Relaxed structures: BiTlF6

Biaxial strain was applied to BiTlF6 in the (10-10) plane. Positive strain is tensile. The atoms and the rest of the lattice relaxed, so that the only stress is the imposed one.

BiTlF6 (R-3), -1.2% biaxial strain in the (10-10) plane, relaxed in PBEsol:
{"group": "P-1", "cell": {"a": 5.837, "b": 5.912, "c": 6.078, "alpha": 61.6, "beta": 61.31, "gamma": 60.46}, "sites": [["Bi", "1h", 0.5, 0.5, 0.5], ["F", "2i", 0.138, 0.7558, 0.7536], ["F", "2i", 0.2421, 0.6486, 0.2459], ["F", "2i", 0.3539, 0.1388, 0.753], ["Tl", "1a", 0, 0, 0]]}

BiTlF6 (R-3), -1.2% biaxial strain in the (10-10) plane, relaxed in r2SCAN:
{"group": "P-1", "cell": {"a": 5.44, "b": 5.552, "c": 6.112, "alpha": 64.03, "beta": 63.63, "gamma": 60.86}, "sites": [["Bi", "1h", 0.5, 0.5, 0.5], ["F", "2i", 0.0991, 0.7574, 0.7542], ["F", "2i", 0.2363, 0.6136, 0.2457], ["F", "2i", 0.3927, 0.0999, 0.7535], ["Tl", "1a", 0, 0, 0]]}

BiTlF6 (R-3), +1.2% biaxial strain in the (10-10) plane, relaxed in PBEsol:
{"group": "P-1", "cell": {"a": 5.908, "b": 5.91, "c": 6.178, "alpha": 62.06, "beta": 62.06, "gamma": 60.78}, "sites": [["Bi", "1h", 0.5, 0.5, 0.5], ["F", "2i", 0.155, 0.3358, 0.7537], ["F", "2i", 0.2464, 0.8436, 0.2465], ["F", "2i", 0.3345, 0.7569, 0.7538], ["Tl", "1a", 0, 0, 0]]}

BiTlF6 (R-3), +1.2% biaxial strain in the (10-10) plane, relaxed in r2SCAN:
{"group": "P-1", "cell": {"a": 5.457, "b": 5.466, "c": 6.196, "alpha": 64.72, "beta": 64.74, "gamma": 61.35}, "sites": [["Bi", "1h", 0.5, 0.5, 0.5], ["F", "2i", 0.1022, 0.3853, 0.7543], ["F", "2i", 0.2479, 0.8936, 0.2451], ["F", "2i", 0.381, 0.7632, 0.7535], ["Tl", "1a", 0, 0, 0]]}

BiTlF6 (R-3), +2.4% biaxial strain in the (10-10) plane, relaxed in PBEsol:
{"group": "P-1", "cell": {"a": 5.888, "b": 5.892, "c": 6.182, "alpha": 63.03, "beta": 63.03, "gamma": 61.8}, "sites": [["Bi", "1h", 0.5, 0.5, 0.5], ["F", "2i", 0.162, 0.3291, 0.754], ["F", "2i", 0.2481, 0.8355, 0.2469], ["F", "2i", 0.3268, 0.7583, 0.7541], ["Tl", "1a", 0, 0, 0]]}

BiTlF6 (R-3), +2.4% biaxial strain in the (10-10) plane, relaxed in r2SCAN:
{"group": "P-1", "cell": {"a": 5.424, "b": 5.427, "c": 6.207, "alpha": 65.74, "beta": 65.75, "gamma": 62.61}, "sites": [["Bi", "1h", 0.5, 0.5, 0.5], ["F", "2i", 0.105, 0.3832, 0.7553], ["F", "2i", 0.2528, 0.8868, 0.2445], ["F", "2i", 0.3747, 0.7687, 0.7522], ["Tl", "1a", 0, 0, 0]]}

BiTlF6 (R-3), +2.4% biaxial strain in the (10-10) plane, other dimensions held, relaxed in PBEsol:
{"group": "P-1", "cell": {"a": 5.943, "b": 5.943, "c": 6.259, "alpha": 62.03, "beta": 62.03, "gamma": 61.18}, "sites": [["Bi", "1h", 0.5, 0.5, 0.5], ["F", "2i", 0.1764, 0.7429, 0.763], ["F", "2i", 0.2329, 0.6845, 0.2563], ["F", "2i", 0.3285, 0.1624, 0.7545], ["Tl", "1a", 0, 0, 0]]}

BiTlF6 (R-3), +2.4% biaxial strain in the (10-10) plane, other dimensions held, relaxed in r2SCAN:
{"group": "P-1", "cell": {"a": 5.539, "b": 5.539, "c": 6.304, "alpha": 64.27, "beta": 64.27, "gamma": 61.18}, "sites": [["Bi", "1h", 0.5, 0.5, 0.5], ["F", "2i", 0.1227, 0.7482, 0.7589], ["F", "2i", 0.2336, 0.6339, 0.2509], ["F", "2i", 0.3756, 0.1128, 0.7554], ["Tl", "1a", 0, 0, 0]]}
